Relaxed point defects in Tl2PbCr2O8 (R-3m)

Each is one defect in a periodic cell, named by the atoms that it adds and removes. Nearby atoms may have rearranged, and its site needn't be the most stable one. Unless it was free, the lattice is the bulk crystal's, which may come from another functional.

One Tl vacancy (Cr8O32Pb4Tl7, charge -1), loosely relaxed in r2SCAN+rVV10:
51
Lattice="-5.687 -3.2834 7.1696 0 6.5668 7.1696 -5.687 3.2834 -7.1696" pbc="T T T"
Cr -8.541 1.631 -1.38
Cr -2.83 1.638 -1.385
Cr -5.688 6.568 -1.371
O -5.675 3.271 -0.221
Pb -0.041 0.006 -0.006
Pb -5.681 0.089 -0.034
Pb -8.438 4.839 -0.004
Pb -2.944 4.878 -0.031
O -2.817 1.629 0.244
O -8.504 1.687 0.248
O -5.682 6.529 0.257
Cr -5.679 3.269 1.404
O -7.175 -0.858 1.899
O -5.68 1.702 1.933
O -7.04 4.048 1.936
O -10.015 4.073 1.911
O -4.323 4.053 1.935
O -2.844 6.652 1.901
Tl -8.809 1.474 2.948
Tl -2.52 1.457 2.968
Tl -5.676 6.94 2.96
Tl -5.685 0.104 4.236
Tl -2.98 4.837 4.226
Tl -8.435 4.862 4.239
O -2.897 -0.106 5.211
O -10.005 2.546 5.243
O -8.481 -0.08 5.256
O -7.039 2.495 5.295
O -4.334 2.499 5.294
O -1.373 2.54 5.257
O -5.675 4.832 5.285
O -9.902 7.401 5.301
O -7.212 7.371 5.25
O -4.173 7.398 5.256
Cr -5.686 3.274 5.847
O -5.661 0.057 6.885
O -8.448 4.887 6.871
O -2.886 4.924 6.884
O -5.688 3.281 7.47
Cr -5.679 0.033 8.51
Cr -8.499 4.912 8.494
Cr -2.876 4.898 8.508
O -5.688 -1.545 9.035
O -2.853 3.338 9.042
O -9.875 5.706 8.991
O -7.033 0.793 9.064
O -4.21 5.676 9.081
O -1.512 5.683 9.056
Tl -5.698 3.27 10.108
O -7.167 4.146 12.406
O -5.686 1.573 12.461

One Pb vacancy (Cr8O32Pb3Tl8, charge -2), loosely relaxed in r2SCAN+rVV10:
51
Lattice="-5.687 -3.2834 7.1696 0 6.5668 7.1696 -5.687 3.2834 -7.1696" pbc="T T T"
O -7.245 2.368 -5.106
O -4.108 2.372 -5.083
O -5.684 5.091 -5.102
Tl -5.684 3.293 -2.928
O -7.131 0.876 -1.902
O -4.335 5.737 -1.911
Cr -2.861 1.649 -1.424
Cr -8.515 1.652 -1.414
Cr -5.698 6.547 -1.412
O -5.678 3.291 -0.273
O -2.846 1.634 0.208
O -8.555 1.668 0.216
O -5.707 6.576 0.218
Cr -5.684 3.285 1.351
O -7.125 -0.873 1.911
O -4.232 -0.882 1.936
O -5.688 1.72 1.883
O -10.016 4.111 1.943
O -7.041 4.057 1.889
O -4.33 4.066 1.89
O -1.36 4.101 1.931
O -8.568 6.612 1.918
Tl -8.571 1.619 2.815
Tl -2.759 1.602 2.808
Tl -5.687 6.667 2.816
Tl -5.698 -0.103 4.349
Tl -2.805 4.952 4.346
Tl -8.624 4.967 4.352
O -8.566 -0.051 5.243
O -2.802 -0.054 5.229
O -7.044 2.501 5.249
O -4.237 7.44 5.235
O -1.368 2.449 5.25
O -4.334 2.502 5.253
O -5.683 4.84 5.25
Cr -5.691 3.28 5.788
O -5.672 0.026 6.956
O -8.534 4.922 6.953
O -2.861 4.929 6.951
Pb -8.518 1.641 7.17
Pb -2.859 1.625 7.15
Pb -5.66 6.552 7.176
O -5.698 3.28 7.415
Cr -5.682 0.021 8.59
Cr -8.507 4.915 8.583
Cr -2.858 4.91 8.583
O -8.482 3.333 9.092
Tl -5.688 3.277 10.084
O -7.255 4.196 12.247
O -5.693 1.467 12.255
O -4.115 4.183 12.26

One interstitial O atom (Cr8O33Pb4Tl8, charge -2), relaxed in r2SCAN+rVV10:
53
Lattice="-5.687 -3.2834 7.1696 0 6.5668 7.1696 -5.687 3.2834 -7.1696" pbc="T T T"
O -7.275 2.361 -4.941
Tl -5.664 3.298 -2.572
O -4.255 1.047 -1.812
O -6.919 5.637 -1.799
Cr -8.87 1.438 -1.518
Cr -2.781 1.674 -1.383
Cr -5.634 6.598 -1.38
O -9.416 1.122 0.007
O -4.854 3.764 -0.048
Pb -5.924 0.487 0.076
Pb -8.245 4.467 0.078
O -2.562 1.516 0.228
O -5.648 6.87 0.231
O -7.061 2.49 0.328
Cr -5.405 3.452 1.506
O -7.311 -0.711 1.815
O -9.967 3.872 1.841
O -0.103 1.637 1.946
O -4.314 8.939 1.935
O -6.722 4.358 2.048
O -5.274 1.863 2.054
O -1.271 4.032 2.145
O -2.814 6.743 2.165
O -4.184 4.166 2.344
Tl -8.419 1.7 2.467
Tl -2.81 1.64 3.004
Tl -5.673 6.601 3.005
Tl -5.766 0.049 4.217
Tl -8.521 4.821 4.218
Tl -2.851 4.919 4.466
O -6.994 2.535 5.018
O -3.138 -0.222 5.289
O -8.413 -0.018 5.3
O -4.292 2.535 5.278
O -9.919 2.563 5.294
O -5.633 4.867 5.294
O -7.437 7.24 5.292
Cr -5.68 3.285 5.732
O -5.949 0.023 6.974
Pb -8.399 1.728 6.972
O -8.637 4.645 6.972
O -2.649 5.04 7.06
O -5.909 3.142 7.34
Pb -0.24 6.43 7.463
Cr -5.747 -0.069 8.585
Cr -8.612 4.902 8.58
Cr -2.897 4.892 8.667
O -2.952 3.309 9.09
O -4.294 5.635 9.098
Tl -5.756 3.229 9.9
O -4.301 4.072 11.849
O -5.741 1.468 12.196
O -7.273 4.149 12.196

One interstitial O atom (Cr8O33Pb4Tl8, charge -1, atomic moments summing to 0.9 μB), loosely relaxed in r2SCAN+rVV10:
53
Lattice="-5.687 -3.2834 7.1696 0 6.5668 7.1696 -5.687 3.2834 -7.1696" pbc="T T T"
O -7.308 2.342 -4.896
Tl -5.581 3.344 -2.664
O -4.239 1.035 -1.831
O -6.916 5.649 -1.815
Cr -8.891 1.428 -1.505
Cr -2.782 1.683 -1.374
Cr -5.625 6.591 -1.369
O -4.876 3.741 -0.052
O -9.478 1.092 -0.001
Pb -5.809 0.321 0.062
Pb -8.34 4.647 0.059
O -2.611 1.54 0.242
O -5.653 6.817 0.246
O -7.235 2.4 0.295
Cr -5.296 3.513 1.521
O -7.316 -0.698 1.777
O -9.961 3.86 1.805
O -0.125 1.637 1.936
O -6.709 4.299 1.934
O -4.322 8.92 1.928
O -5.317 1.902 1.952
O -1.253 4.043 2.165
O -2.791 6.754 2.181
O -4.114 4.21 2.38
Tl -8.505 1.652 2.481
Tl -2.788 1.612 3.033
Tl -5.689 6.631 3.031
Tl -5.789 0.031 4.214
Tl -8.553 4.813 4.213
Tl -2.793 4.957 4.492
O -6.95 2.565 4.99
O -8.418 -0.016 5.279
O -9.917 2.559 5.278
O -4.245 2.563 5.318
O -5.584 4.896 5.342
O -3.13 -0.221 5.377
O -7.433 7.247 5.389
Cr -5.651 3.303 5.741
Pb -8.32 1.771 6.921
O -5.999 0.055 6.97
O -8.636 4.593 6.968
O -2.636 5.041 7.087
O -5.914 3.133 7.341
Pb -0.269 6.411 7.459
Cr -5.759 -0.066 8.576
Cr -8.613 4.893 8.571
Cr -2.913 4.882 8.688
O -2.98 3.288 9.083
O -4.326 5.624 9.082
Tl -5.783 3.219 9.917
O -4.27 4.086 11.796
O -5.721 1.487 12.248
O -7.243 4.157 12.251

One interstitial Tl atom (Cr8O32Pb4Tl9, charge +3), loosely relaxed in r2SCAN+rVV10:
53
Lattice="-5.687 -3.2834 7.1696 0 6.5668 7.1696 -5.687 3.2834 -7.1696" pbc="T T T"
O -7.285 2.38 -4.837
Tl -6.467 2.852 -2.522
O -4.36 1.049 -1.896
O -6.936 5.55 -1.925
O -7.343 0.8 -1.654
O -8.668 3.11 -1.615
Cr -2.9 1.67 -1.43
Cr -5.669 6.497 -1.437
Cr -8.78 1.502 -1.133
O -5.287 3.504 -0.475
O -2.757 1.586 0.186
O -5.704 6.658 0.18
O -8.894 1.405 0.467
Cr -5.437 3.422 1.127
O -5.576 1.82 1.623
O -6.888 4.133 1.617
O -9.87 3.879 1.825
O -4.163 4.143 1.832
O -7.275 -0.664 1.885
O -0.092 1.678 1.892
O -4.296 8.915 1.893
Tl -7.781 2.138 2.533
Tl -2.846 1.744 2.82
Tl -5.594 6.519 2.822
Tl -9.966 0.793 3.516
Tl -5.693 -0.108 4.323
Tl -2.829 4.929 4.287
Tl -8.641 4.988 4.337
O -6.941 2.547 4.852
O -0.118 4.735 5.106
O -1.661 7.344 5.112
O -8.452 -0.037 5.178
O -9.922 2.535 5.195
O -4.239 2.583 5.152
O -5.578 4.884 5.151
Cr -5.65 3.302 5.581
O -5.898 0.154 6.958
O -8.47 4.719 6.958
Pb -8.125 1.838 7.102
O -2.635 5.024 7.123
Pb -0.395 6.331 7.102
Pb -2.925 1.854 7.171
O -5.859 3.18 7.211
Pb -5.611 6.387 7.171
Cr -5.667 -0.008 8.566
Cr -8.531 4.941 8.573
Cr -2.871 4.917 8.752
O -2.955 3.335 9.188
O -4.288 5.648 9.153
O -6.864 0.852 9.285
O -8.402 3.453 9.255
Tl -5.715 3.285 10.022
O -4.383 4.052 12.526

O in place of one Cr atom (Cr7O33Pb4Tl8, charge -2), loosely relaxed in r2SCAN+rVV10:
52
Lattice="-5.687 -3.2834 7.1696 0 6.5668 7.1696 -5.687 3.2834 -7.1696" pbc="T T T"
O -4.194 2.451 -5.242
O -5.657 5.013 -5.188
Tl -5.731 3.26 -3.071
O -9.89 0.857 -1.865
O -1.492 0.846 -1.781
O -5.704 8.156 -1.745
Cr -2.888 1.645 -1.496
Cr -8.505 1.656 -1.533
Cr -5.711 6.543 -1.48
O -5.714 3.271 -0.413
Pb -11.324 0.068 0.143
Pb -5.706 1.003 0.079
O -8.252 1.801 0.11
O -3.188 1.829 0.137
Pb -7.679 4.416 0.069
Pb -3.772 4.394 0.068
O -5.695 6.174 0.147
O -1.447 -0.828 1.83
O -7.187 -0.819 1.907
O -4.144 -0.83 1.937
O -9.981 4.051 1.883
O -8.467 6.68 1.906
O -2.86 6.684 1.935
O -1.319 4.058 1.956
O -5.694 1.902 2.332
O -6.868 3.96 2.33
O -4.494 3.969 2.331
O -5.701 3.282 2.788
Tl -8.531 1.643 2.897
Tl -2.848 1.668 2.898
Tl -5.671 6.563 2.885
Tl -5.711 0.06 4.393
Tl -8.488 4.876 4.385
Tl -2.881 4.912 4.354
O -8.516 -0.136 5.017
O -2.866 -0.108 5.017
O -10.072 2.566 5.021
O -7.215 7.425 5.013
O -4.159 7.395 5.039
O -1.371 2.573 5.056
O -7.057 2.497 5.22
O -4.363 2.487 5.21
O -5.706 4.825 5.191
Cr -5.704 3.277 5.773
O -5.712 -0.122 6.935
O -8.594 4.971 6.914
O -2.846 4.96 6.887
O -5.7 3.289 7.406
Cr -8.515 4.94 8.537
Cr -2.839 4.938 8.507
Cr -5.669 0.013 8.557
Tl -5.64 3.315 9.843

O in place of one Cr atom (Cr7O33Pb4Tl8, charge -1, atomic moments summing to 0.9 μB), loosely relaxed in r2SCAN+rVV10:
52
Lattice="-5.687 -3.2834 7.1696 0 6.5668 7.1696 -5.687 3.2834 -7.1696" pbc="T T T"
O -7.136 2.469 -5.112
O -4.212 2.457 -5.015
O -5.677 5.019 -4.944
Tl -5.699 3.267 -2.982
O -9.874 0.859 -1.853
O -1.488 0.83 -1.808
O -5.707 8.159 -1.769
Cr -2.879 1.637 -1.484
Cr -8.486 1.665 -1.507
Cr -5.706 6.546 -1.473
O -5.689 3.278 -0.639
Pb -11.339 0.058 0.016
Pb -5.692 0.792 0.04
Pb -7.847 4.531 0.036
Pb -3.593 4.496 -0.004
O -8.223 1.814 0.122
O -3.164 1.811 0.139
O -5.696 6.186 0.145
O -7.206 -0.808 1.847
O -4.15 -0.824 1.886
O -8.458 6.68 1.863
O -2.891 6.693 1.85
O -5.692 1.916 2.211
O -6.873 3.961 2.204
O -4.52 3.956 2.189
O -5.692 3.281 2.654
Tl -8.493 1.671 2.892
Tl -2.86 1.672 2.884
Tl -5.674 6.549 2.866
Tl -5.695 0.062 4.401
Tl -8.488 4.896 4.394
Tl -2.928 4.882 4.385
O -8.509 -0.13 5.044
O -2.849 -0.095 5.042
O -10.051 2.564 5.048
O -7.191 7.431 5.04
O -1.366 2.562 5.065
O -4.168 7.398 5.06
O -5.706 4.839 5.244
O -7.058 2.496 5.279
O -4.355 2.501 5.264
Cr -5.705 3.286 5.816
O -2.606 5.095 6.945
O -5.692 -0.501 6.989
O -8.868 5.152 6.973
O -5.695 3.31 7.441
Cr -5.678 -0.095 8.581
Cr -8.604 4.994 8.581
Cr -2.776 4.977 8.563
O -7.029 0.749 8.986
O -4.309 0.748 8.955
Tl -5.684 3.294 9.846

O in place of one Pb atom (Cr8O33Pb3Tl8, charge -2), loosely relaxed in r2SCAN+rVV10:
52
Lattice="-5.687 -3.2834 7.1696 0 6.5668 7.1696 -5.687 3.2834 -7.1696" pbc="T T T"
O -4.132 2.415 -5.173
O -5.698 5.071 -5.127
Tl -5.687 3.245 -2.953
O -4.215 0.977 -2.096
O -4.307 5.825 -1.595
Cr -8.521 1.689 -1.431
Cr -2.853 1.706 -1.446
Cr -5.775 6.482 -1.294
O -5.861 8.243 -0.969
O -5.798 2.947 -0.168
Pb -5.419 0.145 -0.147
O -2.997 1.558 0.177
O -8.629 2.002 0.179
Pb -8.37 4.773 0.167
O -6.187 6.099 0.278
Cr -5.604 3.245 1.427
O -4.248 4.153 1.709
O -7.147 -0.753 1.847
O -9.955 4.053 1.887
O -7.198 8.832 1.949
O -6.953 4.017 2.018
O -1.285 4.135 2.141
O -4.164 -0.893 2.219
O -5.461 1.804 2.185
Tl -5.671 6.643 2.728
Tl -8.586 1.612 2.76
Tl -2.762 1.617 2.83
Tl -5.716 -0.014 4.371
Tl -8.581 5.004 4.409
Tl -2.804 4.968 4.361
O -2.727 -0.129 4.989
O -1.269 2.462 5.019
O -6.934 2.573 5.017
O -7.217 -2.3 5.115
O -8.525 0.022 5.306
O -5.635 4.915 5.333
O -4.259 2.588 5.355
O -7.157 7.362 5.391
Cr -5.673 3.315 5.766
O -5.939 0.098 7.025
O -8.536 4.805 6.955
O -3.214 5.205 6.998
Pb -8.197 1.766 7.264
O -5.946 3.154 7.379
Cr -5.7 0.027 8.641
Cr -2.928 4.939 8.593
Cr -8.492 4.955 8.577
O -2.993 3.305 8.927
O -8.435 3.409 9.204
Tl -5.673 3.405 10.063
O -5.641 1.465 11.931
O -4.13 4.17 12.344

O in place of one Pb atom (Cr8O33Pb3Tl8, charge -4), relaxed in r2SCAN+rVV10:
52
Lattice="-5.687 -3.2834 7.1696 0 6.5668 7.1696 -5.687 3.2834 -7.1696" pbc="T T T"
O -7.291 2.365 -5.091
O -4.105 2.364 -5.101
O -5.689 5.111 -5.109
Tl -5.677 3.29 -2.95
O -8.465 3.259 -1.94
Cr -8.476 1.671 -1.438
Cr -2.884 1.657 -1.431
Cr -5.699 6.522 -1.436
O -5.652 3.303 -0.287
O -2.891 1.65 0.206
O -8.489 1.656 0.2
O -5.711 6.496 0.204
Cr -5.678 3.286 1.348
O -5.692 1.712 1.873
O -7.05 4.055 1.879
O -4.327 4.064 1.907
O -1.369 4.118 1.928
O -2.801 6.605 1.933
O -7.117 -0.867 1.968
O -4.277 -0.88 1.965
O -9.997 4.121 1.958
O -8.582 6.592 1.951
Tl -5.685 6.709 2.742
Tl -8.59 1.61 2.754
Tl -2.729 1.586 2.751
Tl -5.684 -0.134 4.409
Tl -8.652 4.994 4.415
Tl -2.777 4.97 4.418
O -8.577 -0.035 5.233
O -10.006 2.448 5.22
O -1.386 2.461 5.199
O -4.25 7.424 5.214
O -7.095 7.457 5.22
O -7.052 2.493 5.257
O -4.331 2.504 5.265
O -5.685 4.846 5.255
Cr -5.695 3.28 5.797
O -5.656 0.055 6.956
O -8.464 4.926 6.962
O -2.92 4.9 6.969
Pb -8.545 1.643 7.139
Pb -2.844 1.66 7.18
Pb -5.68 6.544 7.169
O -0.049 6.505 7.183
O -5.705 3.285 7.434
Cr -5.678 0.045 8.595
Cr -8.484 4.91 8.602
Cr -2.903 4.898 8.61
Tl -5.707 3.272 10.106
O -4.078 4.212 12.227
O -5.681 1.464 12.29
O -7.262 4.207 12.271

Cr in place of one Pb atom (Cr9O32Pb3Tl8, charge +4), relaxed in r2SCAN+rVV10:
52
Lattice="-5.687 -3.2834 7.1696 0 6.5668 7.1696 -5.687 3.2834 -7.1696" pbc="T T T"
Tl -5.721 3.284 -2.817
Cr -8.607 1.589 -1.172
Cr -5.706 6.663 -1.161
O -1.297 0.742 -1.087
O -10.136 0.761 -1.14
Cr -2.816 1.597 -1.143
O -5.729 8.395 -1.116
O -5.752 3.303 -0.276
Pb -8.466 4.92 -0.001
O -8.168 1.816 0.353
O -3.296 1.768 0.374
O -5.789 6.149 0.356
Cr -5.707 3.272 1.367
O -1.354 3.778 1.814
O -7.46 -0.734 1.948
O -3.941 -0.738 1.901
O -5.705 1.709 1.916
O -10.041 3.815 1.902
O -4.349 4.048 1.909
O -8.254 6.813 1.922
O -3.167 6.82 1.886
O -7.048 4.042 1.967
Tl -8.446 1.712 2.932
Tl -2.949 1.722 2.918
Tl -5.684 6.426 2.92
Tl -5.698 0.105 4.233
Tl -2.918 4.885 4.239
Tl -8.394 4.842 4.28
O -7.005 2.494 5.239
O -4.304 2.501 5.233
O -1.307 2.766 5.209
O -5.656 4.831 5.213
O -3.971 7.322 5.236
O -3.036 -0.234 5.271
O -10.001 2.824 5.344
O -7.458 7.25 5.264
O -8.321 -0.197 5.371
Cr -5.651 3.279 5.795
O -5.617 0.438 6.78
O -8.084 4.707 6.836
O -3.214 4.682 6.821
Cr -5.698 -3.261 7.145
Pb -8.511 1.679 7.146
Pb -5.697 6.528 7.184
O -5.658 3.3 7.439
O -5.67 -1.806 8.231
O -10.104 5.856 8.188
Cr -5.666 -0.067 8.297
Cr -8.608 4.979 8.33
Cr -2.761 4.968 8.334
O -1.271 5.852 8.252
Tl -5.587 3.244 9.998

Tl in place of one Pb atom (Cr8O32Pb3Tl9, charge +1), loosely relaxed in r2SCAN+rVV10:
52
Lattice="-5.687 -3.2834 7.1696 0 6.5668 7.1696 -5.687 3.2834 -7.1696" pbc="T T T"
Tl -5.66 3.305 -2.906
O -9.941 0.829 -1.579
O -1.432 0.83 -1.58
O -5.687 8.199 -1.574
Cr -2.871 1.647 -1.278
Cr -8.504 1.653 -1.284
Cr -5.696 6.543 -1.282
O -5.679 3.283 -0.26
Pb -2.852 4.923 -0.005
O -8.277 1.771 0.312
O -3.089 1.765 0.318
O -5.705 6.279 0.313
Cr -5.685 3.279 1.374
O -7.226 -0.844 1.938
O -4.149 -0.841 1.926
O -5.691 1.72 1.93
O -10.027 4.021 1.922
O -1.34 4.016 1.904
O -7.041 4.052 1.93
O -4.335 4.059 1.931
O -8.491 6.677 1.913
O -2.883 6.679 1.904
Tl -2.84 1.64 2.887
Tl -8.473 1.678 2.89
Tl -5.69 6.591 2.876
Tl -5.691 -0.022 4.28
Tl -8.544 4.933 4.282
Tl -2.907 4.896 4.271
O -7.041 2.498 5.235
O -4.336 2.508 5.227
O -1.35 2.552 5.242
O -5.684 4.838 5.214
O -7.224 7.407 5.24
O -8.501 -0.116 5.258
O -2.877 -0.11 5.254
O -10.035 2.555 5.251
O -4.158 7.404 5.25
Cr -5.69 3.282 5.782
O -5.663 0.284 6.847
O -8.259 4.81 6.852
O -3.103 4.791 6.852
Tl -5.688 -3.279 7.164
Pb -2.843 1.645 7.169
Pb -5.694 6.548 7.158
O -5.689 3.295 7.416
Cr -5.678 0.026 8.443
Cr -8.505 4.919 8.447
Cr -2.87 4.914 8.448
O -5.685 -1.629 8.74
O -9.946 5.735 8.734
O -1.433 5.74 8.735
Tl -5.721 3.26 10.067

Tl in place of one Pb atom (Cr22O88Pb10Tl23, charge -1), loosely relaxed in r2SCAN+rVV10:
143
Lattice="8.5305 8.2085 -7.1696 11.374 -3.2834 7.1696 0 -3.2834 -14.3391" pbc="T T T"
O 10.113 4.012 -19.392
Tl 8.529 4.925 -17.223
O 12.712 2.499 -16.257
O 7.036 2.507 -16.248
O 10.013 2.5 -16.243
O 15.645 2.535 -16.23
O 11.371 4.844 -16.244
Cr 11.367 3.281 -15.705
O 5.693 0.006 -14.598
O 11.371 -0.002 -14.596
O 8.531 4.925 -14.58
Pb 8.526 1.647 -14.343
Pb 14.217 1.642 -14.336
O 2.769 -1.684 -14.138
O 5.689 3.29 -14.078
O 11.37 3.282 -14.076
Cr 5.691 0.002 -12.971
Cr 11.366 -0.003 -12.968
Cr 8.532 4.924 -12.953
Cr 17.035 -0.015 -12.92
O 5.688 -1.562 -12.434
O 11.369 -1.566 -12.428
O 4.336 0.779 -12.43
O 7.042 0.783 -12.426
O 10.012 0.776 -12.427
O 12.712 0.78 -12.418
O 15.643 0.751 -12.44
O 8.53 3.361 -12.411
O 14.223 3.366 -12.429
O 9.888 5.7 -12.415
O 18.319 0.725 -12.219
Tl 2.82 -1.662 -11.502
Tl 14.202 -1.654 -11.456
Tl 17.091 3.264 -11.503
Tl 8.541 -1.655 -11.45
Tl 5.686 3.303 -11.448
Tl 11.372 3.291 -11.447
Tl 5.668 -3.276 -10.052
Tl 14.23 1.642 -10.057
Tl 11.377 -3.315 -10.006
Tl 8.521 1.632 -10.044
O 8.53 6.381 -9.29
O 8.476 -3.319 -9.067
O 14.28 -3.32 -9.077
O 1.354 -0.778 -9.093
O 4.324 -0.788 -9.077
O 7.03 -0.774 -9.091
O 10.022 -0.785 -9.077
O 12.727 -0.787 -9.078
O 15.707 -0.764 -9.085
O 5.671 1.555 -9.09
O 11.38 1.554 -9.09
O 17.059 1.573 -9.075
O 7.17 4.074 -9.069
O 9.887 4.073 -9.07
O 12.86 4.145 -9.078
O 15.567 4.144 -9.083
Cr 8.509 -4.908 -8.587
Cr 8.529 4.898 -8.591
Cr 5.677 -0.002 -8.54
Cr 11.376 -0.002 -8.539
Cr 17.06 0.01 -8.537
Cr 14.216 4.924 -8.539
O 11.389 -3.378 -7.369
O 5.688 -3.281 -7.426
O 8.531 1.642 -7.427
O 14.222 1.644 -7.429
O 11.292 6.622 -7.372
Tl 11.371 -6.566 -7.169
Pb 2.833 -1.644 -7.171
Pb 8.533 -1.643 -7.171
Pb 14.214 -1.649 -7.17
Pb 5.687 3.283 -7.169
Pb 11.374 3.289 -7.166
Pb 17.073 3.287 -7.167
O 8.631 -4.972 -6.964
O 8.531 5.033 -6.967
O 5.684 0 -6.912
O 11.376 0.001 -6.911
O 14.216 4.924 -6.912
Cr 5.689 -3.28 -5.799
Cr 2.845 1.633 -5.799
Cr 8.53 1.646 -5.8
Cr 14.228 1.644 -5.801
Cr 11.378 -3.253 -5.744
Cr 11.4 6.554 -5.748
O 4.338 -2.5 -5.254
O 7.045 -2.502 -5.261
O 10.019 -2.428 -5.268
O 12.736 -2.432 -5.256
O 2.845 0.07 -5.262
O 14.234 0.085 -5.253
O 7.179 2.433 -5.262
O 9.884 2.43 -5.261
O 15.582 2.428 -5.263
O 5.626 4.963 -5.273
O 11.432 4.965 -5.269
O 8.526 0.091 -5.248
O 4.197 2.406 -5.248
O 12.876 2.415 -5.248
O 18.552 2.421 -5.244
O 11.372 -4.739 -5.052
Tl 5.676 0.001 -4.282
Tl 11.385 0.013 -4.293
Tl 14.239 4.918 -4.286
Tl 8.53 4.96 -4.332
Tl 14.22 -1.66 -2.89
Tl 8.533 -1.647 -2.891
Tl 5.706 3.3 -2.884
Tl 11.363 3.297 -2.888
Tl 2.814 -1.62 -2.834
Tl 17.086 3.306 -2.837
O 1.583 0.917 -2.112
O 10.018 -4.057 -1.923
O 5.683 -1.722 -1.91
O 11.376 -1.717 -1.926
O 4.262 0.892 -1.91
O 7.19 0.863 -1.915
O 9.891 0.866 -1.909
O 12.863 0.86 -1.914
O 15.569 0.865 -1.909
O 8.535 3.208 -1.909
O 14.217 3.205 -1.905
Cr 11.374 -3.28 -1.384
Cr 8.537 1.646 -1.367
Cr 14.214 1.641 -1.369
Cr 2.873 1.66 -1.424
O 8.537 -1.64 -0.263
O 14.218 -1.646 -0.258
O 17.153 3.337 -0.204
Pb 5.68 0.001 -0.002
Pb 11.379 -0.003 0.005
O 11.375 -3.282 0.242
O 8.534 1.646 0.261
O 14.212 1.637 0.258
Cr 8.538 -1.638 1.365
O 8.532 -3.201 1.905
O 4.261 -0.889 1.904
O 7.191 -0.856 1.915
O 9.891 -0.855 1.903
O 12.868 -0.865 1.911
Tl 11.376 -3.281 2.885
O 9.791 -2.367 5.05
